Relaxed surfaces of AgCdGaTe3 (C2221)

Miller indices refer to the conventional cell with roughly a = 18.6 Å, b = 6.4 Å, c = 6.4 Å. A slab's termination, or an adsorbate's site, needn't be the most stable one. Unless it was free, the lattice is the bulk crystal's, which may come from another functional.

A (310) slab (6 Ag, 6 Cd, 6 Ga and 18 Te atoms), relaxed in r2SCAN:
36
Lattice="6.3636 0 0 0 13.4916 0 0 0 25.7729" pbc="T T F"
Te 1.681 10.118 6.796
Te 1.754 0.86 7.126
Te 1.295 5.475 7.215
Ga 2.831 12.096 7.831
Ag 2.628 7.805 7.897
Cd 2.832 3.324 8.015
Ag 0.382 9.71 9.202
Cd 0.024 0.833 9.375
Ga 0.081 5.494 9.506
Te 4.833 11.964 9.457
Te 4.846 7.61 9.566
Te 4.995 3.259 9.727
Te 1.797 9.7 11.638
Te 1.651 5.415 11.668
Ga 3.29 7.517 11.716
Te 1.533 0.815 11.828
Ag 3.169 3.067 11.858
Cd 3.309 12.101 11.88
Ag 6.351 5.2 13.915
Te 4.715 7.452 13.945
Cd 0.127 9.657 13.893
Ga 0.108 0.749 14.057
Te 4.832 2.851 14.105
Te 4.979 12.058 14.135
Te 1.814 5.007 16.046
Te 1.664 0.656 16.207
Ga 3.263 2.772 16.266
Te 1.651 9.794 16.316
Cd 3.206 7.433 16.398
Ag 3.564 12.048 16.571
Cd 6.014 4.943 17.758
Ag 5.809 0.461 17.876
Ga 6.013 9.662 17.941
Te 4.477 2.791 18.558
Te 4.936 7.407 18.647
Te 4.862 11.64 18.977

A (310) slab (6 Ag, 6 Cd, 6 Ga and 18 Te atoms), relaxed in r2SCAN:
36
Lattice="6.3636 0 0 0 13.4916 0 0 0 25.8491" pbc="T T F"
Te 4.633 12.101 6.9
Te 4.937 3.272 7.021
Te 4.684 7.441 7.38
Cd 5.949 0.799 7.858
Ag 5.901 9.905 7.868
Ga 6.016 5.328 8.06
Ag 3.428 2.979 9.341
Cd 3.438 12.045 9.397
Ga 3.177 7.525 9.544
Te 1.757 9.718 9.496
Te 1.73 5.271 9.584
Te 1.643 0.818 9.724
Te 4.716 7.412 11.696
Cd 0.05 9.687 11.743
Te 4.857 2.853 11.793
Ag 0.038 5.173 11.821
Te 4.943 12.096 11.83
Ga 0.133 0.755 11.898
Ga 3.315 2.832 13.951
Te 1.761 4.983 14.019
Ag 3.22 11.906 14.028
Te 1.675 0.734 14.056
Cd 3.232 7.392 14.106
Te 1.534 9.667 14.153
Te 4.824 2.769 16.125
Ga 6.359 9.554 16.305
Te 4.912 11.808 16.266
Te 4.939 7.361 16.353
Ag 0.246 0.608 16.508
Cd 0.256 5.034 16.452
Ga 2.834 11.751 17.789
Cd 2.767 2.788 17.991
Ag 2.719 7.174 17.981
Te 1.503 9.638 18.469
Te 1.755 0.315 18.828
Te 1.451 4.977 18.949

A (011) slab (10 Ag, 10 Cd, 10 Ga and 30 Te atoms), relaxed in r2SCAN:
60
Lattice="9.0875 0 0 0 18.6899 0 0 0 23.7048" pbc="T T F"
Te 8.858 2.985 6.726
Te 4.593 9.424 6.773
Te 4.223 15.642 7.062
Te 9.066 15.753 7.182
Te 8.878 9.247 7.386
Te 4.404 2.947 7.456
Cd 1.903 4.19 7.897
Cd 6.832 4.327 7.943
Ag 2.32 10.364 7.929
Ga 6.606 10.441 7.892
Ag 6.584 16.751 7.906
Ga 2.165 16.857 7.969
Ag 8.848 1.92 9.278
Ag 4.347 8.262 9.27
Te 2.087 6.469 9.503
Te 6.627 12.448 9.519
Cd 8.932 14.129 9.477
Cd 4.382 14.197 9.479
Te 2.075 0.174 9.599
Te 6.671 6.513 9.647
Ga 8.946 7.885 9.632
Te 6.605 0.147 9.69
Ga 4.368 1.551 9.667
Te 2.136 12.459 9.697
Te 8.974 9.402 11.839
Te 8.737 15.752 11.832
Te 4.273 3.1 11.851
Te 8.921 3.1 11.853
Cd 6.597 4.734 11.852
Cd 2.053 4.887 11.852
Te 4.22 9.402 11.866
Ag 6.597 10.886 11.852
Ga 2.053 10.963 11.852
Te 4.457 15.752 11.872
Ag 2.053 17.195 11.852
Ga 6.597 17.322 11.852
Te 6.589 0.147 14.015
Ga 8.826 1.551 14.038
Te 1.97 12.459 14.008
Te 2.031 0.174 14.106
Te 6.522 6.513 14.057
Ga 4.248 7.885 14.073
Te 2.019 6.469 14.202
Te 6.567 12.448 14.186
Cd 4.262 14.129 14.228
Cd 8.811 14.197 14.226
Ag 4.346 1.92 14.427
Ag 8.847 8.262 14.434
Ga 1.941 16.857 15.735
Cd 2.203 4.19 15.808
Cd 6.362 4.327 15.762
Ag 1.786 10.364 15.776
Ga 6.587 10.441 15.813
Ag 6.609 16.751 15.799
Te 8.79 2.947 16.249
Te 4.316 9.247 16.319
Te 4.128 15.753 16.523
Te 8.971 15.642 16.643
Te 8.601 9.424 16.932
Te 4.336 2.985 16.979

A (100) slab (4 Ag, 4 Cd, 4 Ga and 12 Te atoms), relaxed in r2SCAN:
24
Lattice="6.3636 0 0 0 6.4874 0 0 0 32.88" pbc="T T F"
Te 1.171 1.734 8.682
Te 5.193 4.753 8.682
Cd 3.182 0 8.775
Ag 3.182 3.244 10.03
Ga 0 0 10.319
Te 4.716 1.524 11.752
Te 1.648 4.964 11.752
Ag 0 3.244 13.239
Ga 3.182 0 13.275
Te 1.68 1.587 14.757
Te 4.683 4.9 14.757
Cd 0 0 16.38
Cd 3.182 3.244 16.5
Te 4.862 1.657 18.123
Te 1.501 4.831 18.123
Ag 3.182 0 19.641
Ga 0 3.244 19.605
Te 1.534 1.72 21.128
Te 4.829 4.767 21.128
Ga 3.182 3.244 22.561
Ag 0 0 22.85
Cd 0 3.244 24.105
Te 4.353 1.51 24.198
Te 2.011 4.978 24.198

A (510) slab (8 Ag, 8 Cd, 8 Ga and 24 Te atoms), relaxed in r2SCAN:
48
Lattice="6.3636 0 0 0 18.7182 0 0 0 28.7928" pbc="T T F"
Te 1.118 4.617 7.685
Te 1.693 9.124 8.319
Cd 3.101 3.145 8.699
Ag 2.594 6.611 8.922
Te 5.163 1.595 9.374
Te 1.771 13.171 9.616
Ga 2.839 10.818 9.772
Ga 6.318 3.893 9.939
Te 4.812 6.02 10.483
Ag 0.368 8.172 10.555
Te 1.346 17.611 10.793
Cd 2.877 15.333 11.065
Ag 3.206 0.911 11.312
Te 4.841 10.301 11.32
Cd 0.041 12.618 11.804
Te 1.69 3.328 11.906
Ga 3.247 5.4 12.526
Te 5.04 14.903 12.713
Te 1.754 7.541 12.928
Ga 0.152 17.138 13.06
Te 4.782 0.346 13.608
Cd 3.278 9.821 13.671
Ag 0.018 2.589 14.061
Te 1.559 12.012 14.169
Te 4.741 4.795 14.624
Ag 3.2 14.218 14.731
Cd 0.096 6.986 15.122
Te 1.6 16.461 15.185
Ga 3.334 18.387 15.733
Te 4.936 9.266 15.865
Te 1.858 1.904 16.08
Ga 0.065 11.406 16.266
Te 4.872 13.479 16.887
Cd 3.223 4.189 16.989
Te 1.659 6.506 17.473
Ag 0.024 15.896 17.481
Cd 6.059 1.474 17.728
Te 4.528 17.914 17.999
Ag 3.55 8.635 18.238
Te 1.63 10.787 18.31
Ga 3.136 12.914 18.853
Ga 6.021 5.989 19.02
Te 4.952 3.636 19.177
Te 1.981 15.212 19.419
Ag 5.775 10.196 19.871
Cd 6.282 13.662 20.094
Te 4.875 7.682 20.474
Te 4.3 12.19 21.108
